Relaxed structures: P63/mmc ZrNi3(10-10) on P4/nmm AgLaOS(103)

3 cells of ZrNi3(10-10) on 1 of AgLaOS(103), with [0001] along [010]; the film is strained by −3.9% and −5.0% in the plane and +5.2% along its normal. The learned potential PET-MAD placed the film on the substrate, for up to three pairs of terminations. DFT then relaxed up to 6 Å on each side of the interface, with the rest of the substrate held and the rest of the film rigid, and the same atoms of each slab alone.

The interface (16 Ag, 16 La, 54 Ni, 16 O, 16 S and 18 Zr atoms), relaxed in r2SCAN+rVV10:
136
Lattice="4.0521 0 0 0 15.1309 0 0 0 46.08" pbc="T T F"
O 4.051 13.474 6.681
S 2.023 2.947 6.763
La 4.05 0.669 7.015
Ag 2.028 5.27 7.141
S 0 10.248 7.586
La 2.024 12.724 7.564
O 2.027 15.017 7.935
Ag 4.049 7.759 8.137
Ag 2.026 9.504 8.99
O 4.051 1.45 9.207
S 2.022 6.552 9.163
La 4.051 3.775 9.332
S 0.003 13.379 10.099
La 2.025 0.726 10.17
O 2.027 3.122 10.329
Ag 0 10.782 10.368
O 0 4.802 11.483
Ag 2.026 12.383 11.534
La 0 7.152 11.724
S 2.026 9.694 11.697
S 0 1.516 12.524
La 2.026 4.058 12.496
O 2.026 6.419 12.713
Ag 0 13.984 12.713
Ag 2.026 0.481 13.92
O 0 8.046 13.92
La 0 10.407 14.137
S 2.026 12.949 14.11
S 0 4.771 14.936
La 2.026 7.313 14.909
Ag 0 2.109 15.126
O 2.026 9.674 15.126
Ag 2.026 3.737 16.333
O 0 11.302 16.333
S 2.026 1.074 16.523
La 0 13.663 16.55
S 0 8.027 17.349
La 2.026 10.569 17.322
Ag 0 5.364 17.539
O 2.026 12.93 17.539
Ag 2.026 6.992 18.745
O 0 14.557 18.745
S 2.026 4.329 18.935
La 0 1.788 18.962
La 2.026 13.81 19.761
O 2.026 1.052 19.954
Ag 4.051 8.75 19.983
S 4.051 11.304 19.96
O 4.051 2.69 21.103
La 4.051 5.071 21.196
S 2.025 7.767 21.354
Ag 2.025 10.623 21.493
La 2.025 1.947 22.116
O 2.025 4.34 22.138
S 4.048 14.418 22.166
Ag 4.046 12.079 23.314
O 4.051 6.054 23.382
La 4.049 8.349 23.704
Ag 2.02 14.09 23.818
La 2.025 5.171 24.273
S 2.02 10.781 24.428
S 4.049 2.722 24.474
O 2.023 7.571 24.683
Ag 4.045 0.068 25.221
Zr 2.018 2.398 26.454
Zr 2.018 12.567 26.497
Zr 2.019 7.514 26.722
Ni 2.018 10.076 26.716
Ni 2.019 15.05 26.843
Ni 2.018 4.934 27.051
Ni 4.045 8.885 27.53
Ni 4.044 11.249 27.529
Ni 4.045 1.116 27.624
Ni 4.044 3.744 27.577
Ni 4.045 6.126 27.576
Ni 4.044 13.852 27.557
Ni 2.018 1.124 28.947
Ni 2.018 8.879 28.947
Ni 2.018 11.245 28.888
Ni 2.018 3.713 29.037
Ni 2.018 13.85 28.95
Ni 2.018 6.184 29.075
Ni 4.044 4.971 29.74
Ni 4.044 10.044 29.693
Ni 4.044 15.045 29.731
Zr 4.044 2.441 29.908
Zr 4.044 7.518 29.872
Zr 4.044 12.539 29.882
Zr 2.018 4.97 31.401
Zr 2.018 10.029 31.367
Zr 2.018 15.059 31.373
Ni 2.018 2.45 31.613
Ni 2.018 7.502 31.597
Ni 2.018 12.542 31.61
Ni 4.044 1.256 32.323
Ni 4.044 3.652 32.323
Ni 4.044 6.3 32.323
Ni 4.044 8.695 32.323
Ni 4.044 11.343 32.323
Ni 4.044 13.739 32.323
Ni 2.018 1.257 33.734
Ni 2.018 3.652 33.736
Ni 2.018 6.301 33.734
Ni 2.018 8.695 33.736
Ni 2.018 11.344 33.734
Ni 2.018 13.739 33.736
Ni 4.044 2.454 34.439
Ni 4.044 7.498 34.439
Ni 4.044 12.541 34.439
Zr 4.044 4.976 34.68
Zr 4.044 10.019 34.68
Zr 4.044 15.063 34.68
Zr 2.018 2.453 36.178
Zr 2.018 7.496 36.178
Zr 2.018 12.54 36.178
Ni 2.019 4.973 36.377
Ni 2.019 10.017 36.377
Ni 2.019 15.061 36.377
Ni 4.045 1.14 37.105
Ni 4.045 3.765 37.105
Ni 4.045 6.184 37.105
Ni 4.045 8.809 37.105
Ni 4.045 11.228 37.105
Ni 4.045 13.852 37.105
Ni 2.019 1.116 38.537
Ni 2.019 3.789 38.537
Ni 2.019 6.159 38.537
Ni 2.019 8.832 38.537
Ni 2.019 11.203 38.537
Ni 2.019 13.876 38.537
Ni 4.045 4.973 39.187
Ni 4.045 10.016 39.187
Ni 4.045 15.06 39.187
Zr 4.046 2.453 39.418
Zr 4.046 7.497 39.418
Zr 4.046 12.54 39.418

The strained slab of P63/mmc ZrNi3(10-10) alone (54 Ni and 18 Zr atoms), relaxed in r2SCAN+rVV10:
72
Lattice="4.0521 0 0 0 15.1309 0 0 0 25.92" pbc="T T F"
Zr 2.024 2.46 6.581
Zr 2.024 7.504 6.581
Zr 2.024 12.547 6.581
Ni 2.023 4.982 6.843
Ni 2.023 10.025 6.843
Ni 2.023 15.069 6.843
Ni 4.05 1.123 7.466
Ni 4.05 3.797 7.466
Ni 4.05 6.167 7.466
Ni 4.05 8.84 7.466
Ni 4.05 11.21 7.466
Ni 4.05 13.884 7.466
Ni 2.023 1.15 8.92
Ni 2.023 3.77 8.92
Ni 2.023 6.194 8.92
Ni 2.023 8.814 8.92
Ni 2.023 11.238 8.92
Ni 2.023 13.857 8.92
Ni 4.049 4.982 9.649
Ni 4.049 10.025 9.649
Ni 4.049 15.069 9.649
Zr 4.049 2.46 9.813
Zr 4.049 7.504 9.813
Zr 4.049 12.547 9.813
Zr 2.023 4.982 11.314
Zr 2.023 10.025 11.314
Zr 2.023 15.069 11.314
Ni 2.023 2.46 11.531
Ni 2.023 7.504 11.531
Ni 2.023 12.547 11.531
Ni 4.049 1.262 12.253
Ni 4.049 3.658 12.253
Ni 4.049 6.306 12.253
Ni 4.049 8.702 12.253
Ni 4.049 11.349 12.253
Ni 4.049 13.745 12.253
Ni 2.023 1.263 13.665
Ni 2.023 3.658 13.667
Ni 2.023 6.307 13.665
Ni 2.023 8.702 13.667
Ni 2.023 11.35 13.665
Ni 2.023 13.745 13.667
Ni 4.049 2.46 14.37
Ni 4.049 7.504 14.37
Ni 4.049 12.548 14.37
Zr 4.049 4.982 14.61
Zr 4.049 10.025 14.61
Zr 4.049 15.069 14.61
Zr 2.023 2.459 16.108
Zr 2.023 7.502 16.108
Zr 2.023 12.546 16.108
Ni 2.024 4.98 16.308
Ni 2.024 10.023 16.308
Ni 2.024 15.067 16.308
Ni 4.05 1.147 17.035
Ni 4.05 3.771 17.035
Ni 4.05 6.19 17.035
Ni 4.05 8.815 17.035
Ni 4.05 11.234 17.035
Ni 4.05 13.858 17.035
Ni 2.024 1.122 18.467
Ni 2.024 3.795 18.467
Ni 2.024 6.166 18.467
Ni 2.024 8.839 18.467
Ni 2.024 11.209 18.467
Ni 2.024 13.882 18.467
Ni 4.05 4.979 19.117
Ni 4.05 10.023 19.117
Ni 4.05 15.066 19.117
Zr 4.051 2.459 19.348
Zr 4.051 7.503 19.348
Zr 4.051 12.547 19.348

The interface (16 Ag, 16 La, 54 Ni, 16 O, 16 S and 18 Zr atoms), relaxed in r2SCAN+rVV10:
136
Lattice="4.0521 0 0 0 15.1309 0 0 0 48" pbc="T T F"
Ag 4.051 3.941 7.254
S 2.024 3 7.999
O 0 13.352 8.13
La 4.052 0.513 8.401
S 0.002 10.127 9.027
La 2.024 12.592 9.043
O 2.027 14.96 9.3
Ag 0.002 7.534 9.54
Ag 2.027 9.245 10.425
O 0 1.502 10.475
S 2.027 6.321 10.497
La 4.05 3.901 10.69
La 2.025 0.782 11.52
S 0.002 13.4 11.465
Ag 4.051 10.757 11.634
O 2.027 3.135 11.656
O 0.001 4.78 12.853
Ag 2.025 12.338 12.882
S 2.026 9.694 13.048
La 0 7.152 13.075
La 2.026 4.058 13.847
S 0 1.516 13.875
O 2.026 6.419 14.064
Ag 0 13.984 14.064
Ag 2.026 0.481 15.271
O 0 8.046 15.271
La 0 10.407 15.488
S 2.026 12.949 15.461
S 0 4.771 16.287
La 2.026 7.313 16.26
Ag 0 2.109 16.477
O 2.026 9.674 16.477
Ag 2.026 3.737 17.684
O 0 11.302 17.684
S 2.026 1.074 17.874
La 0 13.663 17.901
S 0 8.027 18.7
La 2.026 10.569 18.673
Ag 0 5.364 18.89
O 2.026 12.93 18.89
Ag 2.026 6.992 20.096
O 0 14.557 20.096
La 0 1.788 20.313
S 2.026 4.329 20.286
La 2.026 13.811 21.112
O 2.026 1.053 21.304
Ag 0 8.752 21.33
S 0 11.306 21.313
O 0 2.693 22.453
La 0 5.074 22.546
S 2.026 7.771 22.703
Ag 2.026 10.627 22.845
La 2.026 1.951 23.467
O 2.026 4.343 23.488
S 0 14.422 23.516
O 0 6.06 24.731
Ag 0.002 12.085 24.666
La 0 8.354 25.052
Ag 2.027 14.096 25.168
La 2.027 5.177 25.622
S 0 2.729 25.823
S 2.027 10.787 25.778
O 2.026 7.578 26.031
Ag 0 0.077 26.57
Zr 2.026 2.406 27.804
Zr 2.025 12.574 27.846
Zr 2.026 7.522 28.071
Ni 2.025 10.084 28.065
Ni 2.026 15.058 28.192
Ni 2.025 4.942 28.399
Ni 4.051 3.752 28.926
Ni 4.051 6.134 28.925
Ni 4.051 8.893 28.879
Ni 4.051 11.257 28.878
Ni 4.051 13.861 28.906
Ni 4.052 1.124 28.973
Ni 2.025 11.253 30.237
Ni 2.025 1.132 30.296
Ni 2.025 8.888 30.296
Ni 2.025 13.858 30.299
Ni 2.025 3.722 30.386
Ni 2.025 6.192 30.424
Ni 4.051 10.052 31.042
Ni 4.051 4.979 31.089
Ni 4.051 15.053 31.08
Zr 4.051 7.526 31.221
Zr 4.051 12.548 31.231
Zr 4.051 2.45 31.257
Zr 2.025 10.037 32.716
Zr 2.025 15.068 32.722
Zr 2.025 4.978 32.75
Ni 2.025 7.511 32.946
Ni 2.025 2.458 32.961
Ni 2.025 12.551 32.959
Ni 4.051 1.264 33.672
Ni 4.051 3.66 33.671
Ni 4.051 6.308 33.672
Ni 4.051 8.704 33.671
Ni 4.051 11.352 33.672
Ni 4.051 13.748 33.671
Ni 2.025 1.266 35.083
Ni 2.026 3.66 35.085
Ni 2.025 6.309 35.083
Ni 2.026 8.704 35.085
Ni 2.025 11.353 35.083
Ni 2.026 13.748 35.085
Ni 4.051 2.463 35.788
Ni 4.051 7.506 35.788
Ni 4.051 12.55 35.788
Zr 0 4.984 36.028
Zr 0 10.028 36.028
Zr 0 15.071 36.028
Zr 2.025 2.461 37.527
Zr 2.025 7.505 37.527
Zr 2.025 12.548 37.527
Ni 2.026 4.982 37.726
Ni 2.026 10.026 37.726
Ni 2.026 15.069 37.726
Ni 0.001 1.149 38.454
Ni 0.001 3.773 38.453
Ni 0.001 6.193 38.454
Ni 0.001 8.817 38.453
Ni 0.001 11.236 38.454
Ni 0.001 13.861 38.453
Ni 2.027 1.124 39.886
Ni 2.027 3.797 39.885
Ni 2.027 6.168 39.886
Ni 2.027 8.841 39.885
Ni 2.027 11.212 39.886
Ni 2.027 13.885 39.885
Ni 0 4.981 40.536
Ni 0 10.025 40.536
Ni 0 15.069 40.536
Zr 0.002 2.462 40.766
Zr 0.002 7.505 40.766
Zr 0.002 12.549 40.766

The interface (16 Ag, 16 La, 54 Ni, 16 O, 16 S and 18 Zr atoms), relaxed in r2SCAN+rVV10:
136
Lattice="4.0521 0 0 0 15.1309 0 0 0 48" pbc="T T F"
Ag 4.051 3.941 7.276
S 2.024 3 8.022
O 0 13.352 8.153
La 4.052 0.513 8.423
S 0.002 10.127 9.049
La 2.024 12.592 9.065
O 2.027 14.96 9.322
Ag 0.002 7.534 9.562
Ag 2.027 9.245 10.447
O 0 1.502 10.497
S 2.027 6.321 10.519
La 4.05 3.901 10.712
La 2.025 0.782 11.542
S 0.002 13.4 11.487
O 2.027 3.135 11.678
Ag 4.051 10.757 11.656
O 0.001 4.78 12.875
Ag 2.025 12.338 12.904
La 0 7.152 13.097
S 2.026 9.694 13.07
S 0 1.516 13.897
La 2.026 4.058 13.87
O 2.026 6.419 14.087
Ag 0 13.984 14.087
Ag 2.026 0.481 15.293
O 0 8.046 15.293
La 0 10.407 15.51
S 2.026 12.949 15.483
S 0 4.771 16.309
La 2.026 7.313 16.282
Ag 0 2.109 16.499
O 2.026 9.674 16.499
Ag 2.026 3.737 17.706
O 0 11.302 17.706
S 2.026 1.074 17.896
La 0 13.663 17.923
S 0 8.027 18.722
La 2.026 10.569 18.695
Ag 0 5.364 18.912
O 2.026 12.93 18.912
Ag 2.026 6.992 20.118
O 0 14.557 20.118
La 0 1.788 20.336
S 2.026 4.329 20.308
S 0.045 11.296 21.138
La 2.038 13.824 21.126
O 2.019 1.06 21.318
Ag 0.06 8.677 21.335
O 4.012 2.662 22.53
La 3.951 5.043 22.615
Ag 2.221 10.373 22.598
S 1.989 7.655 22.747
La 2.006 1.917 23.526
O 1.928 4.309 23.569
S 0.064 14.535 23.611
Ag 0.389 12.005 23.857
O 3.894 6.094 24.787
La 4.03 8.372 25.084
S 2.019 10.646 25.271
Ag 2.587 13.303 25.399
La 1.777 5.181 25.716
S 3.828 2.774 26.064
Ag 0.685 15.085 26.108
O 1.982 7.593 26.583
Ni 2.97 11.461 27.275
Ni 2.917 1.337 27.589
Ni 3.054 9.009 27.56
Ni 0.966 10.265 27.773
Ni 2.97 14.038 27.841
Ni 3.064 3.994 27.878
Ni 3.145 6.468 27.859
Ni 0.992 0.122 28.589
Zr 0.982 12.67 28.628
Zr 0.978 2.655 28.66
Ni 1.014 5.226 28.66
Zr 1.068 7.811 28.672
Zr 3.071 10.315 29.892
Zr 3.015 0.219 30.162
Zr 3.047 5.29 30.238
Ni 3.029 2.749 30.429
Ni 3.052 7.839 30.431
Ni 3.026 12.812 30.396
Ni 1.001 1.536 31.108
Ni 1.011 3.924 31.118
Ni 1.021 6.644 31.134
Ni 1.025 9.041 31.108
Ni 1.012 11.609 31.094
Ni 0.999 13.994 31.091
Ni 3.033 1.548 32.537
Ni 3.041 9.028 32.503
Ni 3.036 11.62 32.482
Ni 3.034 14.028 32.525
Ni 3.036 3.945 32.558
Ni 3.04 6.618 32.56
Ni 1.01 2.752 33.242
Ni 1.01 7.796 33.242
Ni 1.01 12.84 33.242
Zr 1.011 0.231 33.479
Zr 1.011 5.275 33.479
Zr 1.011 10.318 33.479
Zr 3.036 2.752 34.947
Zr 3.036 7.796 34.947
Zr 3.036 12.839 34.947
Ni 3.036 0.23 35.185
Ni 3.036 5.274 35.185
Ni 3.036 10.317 35.185
Ni 1.01 1.446 35.906
Ni 1.011 4.06 35.905
Ni 1.01 6.489 35.906
Ni 1.011 9.104 35.905
Ni 1.01 11.533 35.906
Ni 1.011 14.147 35.905
Ni 3.038 1.445 37.306
Ni 3.038 4.059 37.304
Ni 3.038 6.488 37.306
Ni 3.038 9.103 37.304
Ni 3.038 11.532 37.306
Ni 3.038 14.146 37.304
Ni 1.012 0.23 37.964
Ni 1.012 5.273 37.964
Ni 1.012 10.317 37.964
Zr 1.016 2.752 38.463
Zr 1.016 7.795 38.463
Zr 1.016 12.839 38.463
Zr 3.042 0.229 39.684
Zr 3.042 5.272 39.684
Zr 3.042 10.316 39.684
Ni 3.036 2.75 40.292
Ni 3.036 7.794 40.292
Ni 3.036 12.838 40.292
Ni 1.01 1.523 40.774
Ni 1.011 3.975 40.775
Ni 1.01 6.567 40.774
Ni 1.011 9.019 40.775
Ni 1.01 11.611 40.774
Ni 1.011 14.062 40.775

The strained slab of P63/mmc ZrNi3(10-10) alone (54 Ni and 18 Zr atoms), relaxed in r2SCAN+rVV10:
72
Lattice="4.0521 0 0 0 15.1309 0 0 0 26.88" pbc="T T F"
Ni 3.021 1.492 6.884
Ni 3.021 4.056 6.884
Ni 3.021 6.536 6.884
Ni 3.021 9.1 6.884
Ni 3.021 11.579 6.884
Ni 3.021 14.143 6.884
Ni 0.995 0.252 7.244
Ni 0.995 5.296 7.244
Ni 0.995 10.34 7.244
Zr 0.995 2.774 7.991
Zr 0.995 7.818 7.991
Zr 0.995 12.862 7.991
Zr 3.021 0.253 9.168
Zr 3.021 5.296 9.168
Zr 3.021 10.34 9.168
Ni 3.021 2.774 9.672
Ni 3.021 7.818 9.672
Ni 3.021 12.862 9.672
Ni 0.994 1.56 10.354
Ni 0.994 3.988 10.354
Ni 0.994 6.604 10.354
Ni 0.994 9.032 10.354
Ni 0.994 11.648 10.354
Ni 0.994 14.076 10.354
Ni 3.021 1.56 11.738
Ni 3.021 3.989 11.739
Ni 3.021 6.603 11.738
Ni 3.021 9.033 11.739
Ni 3.021 11.647 11.738
Ni 3.021 14.076 11.739
Ni 0.994 2.774 12.468
Ni 0.994 7.818 12.468
Ni 0.994 12.862 12.468
Zr 0.995 0.253 12.706
Zr 0.995 5.296 12.706
Zr 0.995 10.34 12.706
Zr 3.02 2.774 14.174
Zr 3.02 7.817 14.174
Zr 3.02 12.861 14.174
Ni 3.02 0.252 14.412
Ni 3.02 5.295 14.412
Ni 3.02 10.339 14.412
Ni 0.994 1.468 15.133
Ni 0.995 4.082 15.132
Ni 0.994 6.511 15.133
Ni 0.995 9.126 15.132
Ni 0.994 11.555 15.133
Ni 0.995 14.169 15.132
Ni 3.022 1.466 16.533
Ni 3.022 4.081 16.531
Ni 3.022 6.51 16.533
Ni 3.022 9.125 16.531
Ni 3.022 11.554 16.533
Ni 3.022 14.168 16.531
Ni 0.996 0.252 17.191
Ni 0.996 5.295 17.191
Ni 0.996 10.339 17.191
Zr 1 2.773 17.69
Zr 1 7.817 17.69
Zr 1 12.861 17.69
Zr 3.026 0.25 18.911
Zr 3.026 5.294 18.911
Zr 3.026 10.338 18.911
Ni 3.02 2.772 19.519
Ni 3.02 7.816 19.519
Ni 3.02 12.859 19.519
Ni 0.994 1.545 20.001
Ni 0.995 3.997 20.002
Ni 0.994 6.589 20.001
Ni 0.995 9.041 20.002
Ni 0.994 11.633 20.001
Ni 0.995 14.084 20.002
